Relaxed crystal structures

Zn2Ga7As9 (Imm2), relaxed in r2SCAN:
{"group": "Imm2", "cell": {"a": 11.947, "b": 12, "c": 5.673}, "sites": [["Ga", "2a", 0, 0, 0], ["Zn", "4c", 0.3347, 0, -0.0036], ["Ga", "4d", 0, 0.3345, -0.0031], ["Ga", "8e", 0.3323, 0.333, -0.0051], ["As", "4c", 0.1684, 0, 0.2472], ["As", "2b", 0, 0.5, 0.7491], ["As", "8e", 0.1666, 0.3343, 0.2482], ["As", "4d", 0, 0.1666, 0.7468]]}

Zn3Ga10GeAs14 (C2), relaxed in r2SCAN:
{"group": "C2", "cell": {"a": 12.639, "b": 5.659, "c": 17.888, "beta": 98.23}, "sites": [["Ge", "2a", 0, 0.0027, 0], ["Ga", "4c", 0.7142, 0.0051, 0.0717], ["Zn", "4c", 0.4283, 0.0001, 0.1436], ["Ga", "4c", 0.1428, -0.0068, 0.2145], ["Ga", "4c", 0.858, 0.0018, 0.2863], ["Ga", "4c", 0.571, 0.0027, 0.3575], ["Ga", "4c", 0.2854, -0.0037, 0.4287], ["Zn", "2b", 0, -0.0008, 0.5], ["As", "4c", 0.358, 0.2523, 0.0367], ["As", "4c", 0.0711, 0.2512, 0.1074], ["As", "4c", 0.7867, 0.25, 0.1787], ["As", "4c", 0.499, 0.249, 0.2498], ["As", "4c", 0.2139, 0.2499, 0.321], ["As", "4c", 0.9296, 0.2499, 0.3936], ["As", "4c", 0.6423, 0.2494, 0.4651]]}

Hg5Ga16Ge3As24 (Pmm2), relaxed in r2SCAN:
{"group": "Pmm2", "cell": {"a": 12.087, "b": 16.21, "c": 5.823}, "sites": [["Ge", "1a", 0, 0, 0], ["Ge", "2g", 0, 0.2539, -0.016], ["Hg", "1b", 0, 0.5, -0.0117], ["Ga", "2e", 0.3383, 0, -0.0123], ["Ga", "4i", 0.3387, 0.2521, -0.0173], ["Ga", "2f", 0.3333, 0.5, -0.0108], ["Hg", "4i", 0.1704, 0.1292, 0.4855], ["Ga", "4i", 0.1709, 0.3759, 0.4835], ["Ga", "2h", 0.5, 0.1263, 0.4907], ["Ga", "2h", 0.5, 0.3779, 0.4866], ["As", "2e", 0.1691, 0, 0.2234], ["As", "4i", 0.1692, 0.258, 0.2192], ["As", "2f", 0.1741, 0.5, 0.2495], ["As", "1c", 0.5, 0, 0.2525], ["As", "2h", 0.5, 0.2522, 0.2472], ["As", "1d", 0.5, 0.5, 0.2327], ["As", "2g", 0, 0.1254, 0.7606], ["As", "2g", 0, 0.3706, 0.7144], ["As", "4i", 0.3424, 0.1259, 0.753], ["As", "4i", 0.3353, 0.3759, 0.7368]]}

HgZn4Ga16Ge3As24 (P2), relaxed in r2SCAN:
{"group": "P2", "cell": {"a": 8.013, "b": 5.683, "c": 24.084, "beta": 89.86}, "sites": [["Ge", "1a", 0, 0, 0], ["Ga", "1c", 0.5, -0.0003, 0], ["Zn", "2e", 0.2501, 0.4997, 0.0834], ["Ga", "2e", 0.7508, 0.5004, 0.0832], ["Ge", "2e", 0.5012, 0.0009, 0.1655], ["Ga", "2e", 0.0009, -0.0024, 0.1659], ["Zn", "2e", 0.7515, 0.5005, 0.2499], ["Ga", "2e", 0.2511, 0.5058, 0.2489], ["Ga", "2e", 0.0002, -0.0007, 0.33], ["Ga", "2e", 0.5016, 0.0072, 0.331], ["Ga", "2e", 0.2533, 0.5033, 0.4148], ["Ga", "2e", 0.7478, 0.4982, 0.4142], ["Hg", "1b", 0, -0.0053, 0.5], ["Ga", "1d", 0.5, 0.0022, 0.5], ["As", "2e", 0.2505, 0.253, 0.0009], ["As", "2e", 0.0031, 0.7475, 0.0828], ["As", "2e", 0.4979, 0.7462, 0.0826], ["As", "2e", 0.2506, 0.2523, 0.1655], ["As", "2e", 0.7516, 0.2531, 0.1671], ["As", "2e", -0.0012, 0.7455, 0.2473], ["As", "2e", 0.5044, 0.7505, 0.2485], ["As", "2e", 0.2513, 0.2526, 0.3318], ["As", "2e", 0.7508, 0.2496, 0.3314], ["As", "2e", 0.0002, 0.7398, 0.4111], ["As", "2e", 0.5008, 0.7586, 0.4147], ["As", "2e", 0.2599, 0.2699, 0.4998]]}

Zn5Ga16Ge3As24 (P2), relaxed in r2SCAN:
{"group": "P2", "cell": {"a": 7.994, "b": 5.66, "c": 24.002, "beta": 89.84}, "sites": [["Ge", "1a", 0, 0, 0], ["Ga", "1c", 0.5, -0.0004, 0], ["Zn", "2e", 0.2498, 0.4996, 0.0838], ["Ga", "2e", 0.7509, 0.5006, 0.0836], ["Ge", "2e", 0.501, 0.0011, 0.1663], ["Ga", "2e", 0.0005, -0.0026, 0.1671], ["Zn", "2e", 0.751, 0.5008, 0.2511], ["Ga", "2e", 0.2512, 0.5055, 0.2502], ["Ga", "2e", 0, -0.0021, 0.3328], ["Ga", "2e", 0.5015, 0.0074, 0.3333], ["Ga", "2e", 0.249, 0.5036, 0.4172], ["Ga", "2e", 0.7521, 0.4986, 0.4167], ["Zn", "1b", 0, 0.0001, 0.5], ["Ga", "1d", 0.5, 0.0077, 0.5], ["As", "2e", 0.2505, 0.2537, 0.0009], ["As", "2e", 0.003, 0.7483, 0.0833], ["As", "2e", 0.4977, 0.7464, 0.083], ["As", "2e", 0.2503, 0.2531, 0.1664], ["As", "2e", 0.7512, 0.2541, 0.1679], ["As", "2e", -0.0013, 0.7465, 0.2492], ["As", "2e", 0.5041, 0.7524, 0.2498], ["As", "2e", 0.2503, 0.2545, 0.3335], ["As", "2e", 0.7516, 0.2519, 0.3331], ["As", "2e", 0.0001, 0.7534, 0.4169], ["As", "2e", 0.5008, 0.7532, 0.4163], ["As", "2e", 0.2475, 0.2526, 0.4998]]}

Zn5Ga16Sn3As24 (P2), relaxed in r2SCAN:
{"group": "P2", "cell": {"a": 8.082, "b": 5.706, "c": 24.249, "beta": 90.13}, "sites": [["Sn", "1a", 0, 0, 0], ["Ga", "1c", 0.5, 0.0018, 0], ["Zn", "2e", 0.2496, 0.5, 0.085], ["Ga", "2e", 0.7497, 0.5015, 0.0847], ["Sn", "2e", 0.4994, 0.001, 0.1698], ["Ga", "2e", -0.0011, -0.0008, 0.1704], ["Zn", "2e", 0.7543, 0.5004, 0.2547], ["Ga", "2e", 0.2437, 0.5053, 0.2541], ["Ga", "2e", -0.0019, -0.0023, 0.3363], ["Ga", "2e", 0.4995, 0.0046, 0.3365], ["Ga", "2e", 0.2485, 0.5016, 0.4185], ["Ga", "2e", 0.7506, 0.4966, 0.4178], ["Zn", "1b", 0, -0.0008, 0.5], ["Ga", "1d", 0.5, 0.0067, 0.5], ["As", "2e", 0.2606, 0.2669, 0.0007], ["As", "2e", 0.0019, 0.7409, 0.0885], ["As", "2e", 0.4974, 0.7414, 0.081], ["As", "2e", 0.2377, 0.2666, 0.1689], ["As", "2e", 0.7605, 0.2678, 0.1699], ["As", "2e", -0.0034, 0.7529, 0.253], ["As", "2e", 0.5014, 0.7352, 0.257], ["As", "2e", 0.2478, 0.2496, 0.336], ["As", "2e", 0.75, 0.2467, 0.3354], ["As", "2e", -0.0008, 0.747, 0.4184], ["As", "2e", 0.4998, 0.7491, 0.4182], ["As", "2e", 0.2477, 0.2476, 0.4998]]}

Zn5Ga16Si3As24 (P2), relaxed in r2SCAN:
{"group": "P2", "cell": {"a": 7.957, "b": 5.643, "c": 23.897, "beta": 89.68}, "sites": [["Si", "1a", 0, 0, 0], ["Ga", "1c", 0.5, -0.0009, 0], ["Zn", "2e", 0.2502, 0.4995, 0.0834], ["Ga", "2e", 0.7516, 0.5004, 0.0831], ["Si", "2e", 0.502, 0.0007, 0.1651], ["Ga", "2e", 0.0015, -0.0037, 0.1658], ["Zn", "2e", 0.7499, 0.4999, 0.2496], ["Ga", "2e", 0.2546, 0.5046, 0.2486], ["Ga", "2e", 0.0015, -0.0037, 0.3313], ["Ga", "2e", 0.503, 0.007, 0.332], ["Ga", "2e", 0.2494, 0.5024, 0.4168], ["Ga", "2e", 0.753, 0.4974, 0.4162], ["Zn", "1b", 0, -0.0016, 0.5], ["Ga", "1d", 0.5, 0.0057, 0.5], ["As", "2e", 0.2454, 0.2474, 0.0009], ["As", "2e", 0.0036, 0.7523, 0.0809], ["As", "2e", 0.4982, 0.75, 0.0842], ["As", "2e", 0.2567, 0.2461, 0.1653], ["As", "2e", 0.7469, 0.247, 0.1669], ["As", "2e", 0, 0.7431, 0.2477], ["As", "2e", 0.5055, 0.7591, 0.2468], ["As", "2e", 0.2518, 0.2551, 0.3325], ["As", "2e", 0.7532, 0.2525, 0.3321], ["As", "2e", 0.0007, 0.754, 0.4163], ["As", "2e", 0.5016, 0.7529, 0.4156], ["As", "2e", 0.2475, 0.2525, 0.4997]]}

Zn5Ga16Sn3Sb24 (P2), relaxed in r2SCAN:
{"group": "P2", "cell": {"a": 8.733, "b": 6.159, "c": 26.203, "beta": 90.11}, "sites": [["Sn", "1a", 0, 0, 0], ["Ga", "1c", 0.5, 0.0022, 0], ["Zn", "2e", 0.2496, 0.5005, 0.0849], ["Ga", "2e", 0.7494, 0.5017, 0.0846], ["Sn", "2e", 0.4993, 0.0011, 0.1697], ["Ga", "2e", -0.0013, -0.0002, 0.1701], ["Zn", "2e", 0.7538, 0.5011, 0.2543], ["Ga", "2e", 0.2439, 0.506, 0.2537], ["Ga", "2e", -0.002, -0.0014, 0.3363], ["Ga", "2e", 0.4993, 0.0057, 0.3363], ["Ga", "2e", 0.2487, 0.5028, 0.4184], ["Ga", "2e", 0.7503, 0.4977, 0.4177], ["Zn", "1b", 0, 0.0006, 0.5], ["Ga", "1d", 0.5, 0.009, 0.5], ["Sb", "2e", 0.2602, 0.2681, 0.0011], ["Sb", "2e", 0.0028, 0.7404, 0.0885], ["Sb", "2e", 0.4962, 0.7412, 0.0811], ["Sb", "2e", 0.2378, 0.2678, 0.1684], ["Sb", "2e", 0.7601, 0.2689, 0.1701], ["Sb", "2e", -0.0048, 0.7526, 0.253], ["Sb", "2e", 0.5024, 0.7348, 0.257], ["Sb", "2e", 0.2474, 0.2505, 0.3358], ["Sb", "2e", 0.7501, 0.2495, 0.3348], ["Sb", "2e", -0.0011, 0.7494, 0.4189], ["Sb", "2e", 0.4999, 0.7504, 0.4182], ["Sb", "2e", 0.2463, 0.2475, 0.4998]]}

Zn5Ga16Sn3SbAs23 (P1), relaxed in r2SCAN:
{"group": "P1", "cell": {"a": 8.113, "b": 5.726, "c": 24.317, "alpha": 89.95, "beta": 90.16, "gamma": 90.02}, "sites": [["Sn", "1a", 0, 0, 0], ["Ga", "1a", 0.4999, 0.0013, 0], ["Zn", "1a", 0.2496, 0.5019, 0.0842], ["Zn", "1a", 0.7504, 0.501, 0.9152], ["Ga", "1a", 0.7496, 0.5001, 0.0836], ["Ga", "1a", 0.2504, 0.5011, 0.9157], ["Sn", "1a", 0.4981, 0.0004, 0.1692], ["Sn", "1a", 0.5005, 0.0013, 0.8311], ["Ga", "1a", 1.0003, 0.9984, 0.1696], ["Ga", "1a", 0.0014, 0.9992, 0.8305], ["Zn", "1a", 0.7544, 0.5144, 0.2494], ["Zn", "1a", 0.2457, 0.5009, 0.7464], ["Ga", "1a", 0.2437, 0.4941, 0.2531], ["Ga", "1a", 0.7563, 0.5061, 0.7473], ["Ga", "1a", 0.0095, 0.9802, 0.3372], ["Ga", "1a", 0.0019, 0.9983, 0.6653], ["Ga", "1a", 0.4883, 0.9878, 0.3375], ["Ga", "1a", 0.5003, 0.005, 0.6652], ["Ga", "1a", 0.2486, 0.4936, 0.4213], ["Ga", "1a", 0.7512, 0.5024, 0.5842], ["Ga", "1a", 0.7503, 0.5092, 0.4238], ["Ga", "1a", 0.2492, 0.4988, 0.5845], ["Zn", "1a", 0.0004, 1.0016, 0.5026], ["Ga", "1a", 0.4988, 0.0102, 0.5027], ["As", "1a", 0.2606, 0.2656, 0.0008], ["As", "1a", 0.7394, 0.2652, 0.9988], ["As", "1a", 0.0012, 0.7394, 0.0882], ["As", "1a", 0.9985, 0.7401, 0.912], ["As", "1a", 0.4979, 0.7402, 0.0809], ["As", "1a", 0.5025, 0.7404, 0.9194], ["As", "1a", 0.2377, 0.2648, 0.1676], ["As", "1a", 0.7624, 0.2654, 0.832], ["As", "1a", 0.7606, 0.2644, 0.1684], ["As", "1a", 0.2396, 0.2669, 0.8309], ["As", "1a", 1.0019, 0.7508, 0.2521], ["As", "1a", 0.0034, 0.7522, 0.7483], ["As", "1a", 0.4971, 0.7321, 0.2561], ["As", "1a", 0.4987, 0.7348, 0.7443], ["As", "1a", 0.2476, 0.2482, 0.3371], ["As", "1a", 0.7521, 0.2488, 0.666], ["Sb", "1a", 0.7504, 0.2496, 0.3355], ["As", "1a", 0.2501, 0.2463, 0.6662], ["As", "1a", 1.0036, 0.747, 0.4214], ["As", "1a", 0.0004, 0.7466, 0.5836], ["As", "1a", 0.4959, 0.7491, 0.4213], ["As", "1a", 0.5004, 0.7492, 0.5838], ["As", "1a", 0.2474, 0.2468, 0.5028], ["As", "1a", 0.7524, 0.2471, 0.5033]]}
